Relaxed crystal structures

Ni2MnGeO6 (R3), relaxed in r2SCAN+U:
{"group": "R3", "cell": {"a": 4.921, "c": 13.677}, "sites": [["Ni", "3a", 0, 0, 0.352], ["Ni", "3a", 0, 0, 0.6411], ["Mn", "3a", 0, 0, 0.1519], ["Ge", "3a", 0, 0, 0.8424], ["O", "9b", 0.3163, 0.0218, 0.2407], ["O", "9b", 0.6863, 0.9799, 0.7526]]}

ZnNi2MnO6 (R3), relaxed in r2SCAN+U:
{"group": "R3", "cell": {"a": 4.903, "c": 13.608}, "sites": [["Zn", "3a", 0, 0, 0.362], ["Ni", "3a", 0, 0, 0.6385], ["Mn", "3a", 0, 0, 0.1562], ["Ni", "3a", 0, 0, 0.8359], ["O", "9b", 0.3198, 0.0225, 0.2396], ["O", "9b", 0.6866, 0.974, 0.7508]]}

Ni3CoO6 (R3), relaxed in r2SCAN+U:
{"group": "R3", "cell": {"a": 4.844, "c": 13.26}, "sites": [["Ni", "3a", 0, 0, 0.352], ["Ni", "3a", 0, 0, 0.6463], ["Co", "3a", 0, 0, 0.156], ["Ni", "3a", 0, 0, 0.843], ["O", "9b", 0.3087, 0.0126, 0.2461], ["O", "9b", 0.6885, 0.9893, 0.7533]]}

NiCo3O6 (R3), relaxed in r2SCAN+U:
{"group": "R3", "cell": {"a": 4.802, "c": 13.039}, "sites": [["Ni", "3a", 0, 0, 0.35], ["Co", "3a", 0, 0, 0.6516], ["Co", "3a", 0, 0, 0.1537], ["Co", "3a", 0, 0, 0.846], ["O", "9b", 0.3072, -0.0019, 0.2471], ["O", "9b", 0.696, 0.9896, 0.7504]]}

Cu2NiMnO6 (R3), relaxed in r2SCAN+U:
{"group": "R3", "cell": {"a": 4.922, "c": 13.456}, "sites": [["Cu", "3a", 0, 0, 0.352], ["Ni", "3a", 0, 0, 0.6479], ["Mn", "3a", 0, 0, 0.1552], ["Cu", "3a", 0, 0, 0.8468], ["O", "9b", 0.3009, 0.0115, 0.249], ["O", "9b", 0.6793, 0.9884, 0.7542]]}

Cu2NiGaO6 (R3), relaxed in r2SCAN+U:
{"group": "R3", "cell": {"a": 4.939, "c": 13.386}, "sites": [["Cu", "3a", 0, 0, 0.351], ["Ni", "3a", 0, 0, 0.6574], ["Ga", "3a", 0, 0, 0.1486], ["Cu", "3a", 0, 0, 0.8553], ["O", "9b", 0.303, -0.0014, 0.2553], ["O", "9b", 0.6981, 1.0049, 0.7553]]}

Cu2NiMnO6 (R3), relaxed in HSE06:
{"group": "R3", "cell": {"a": 4.911, "c": 13.414}, "sites": [["Cu", "3a", 0, 0, 0.352], ["Ni", "3a", 0, 0, 0.6484], ["Mn", "3a", 0, 0, 0.1557], ["Cu", "3a", 0, 0, 0.8472], ["O", "9b", 0.2982, 0.0101, 0.2489], ["O", "9b", 0.6777, 0.9871, 0.7547]]}
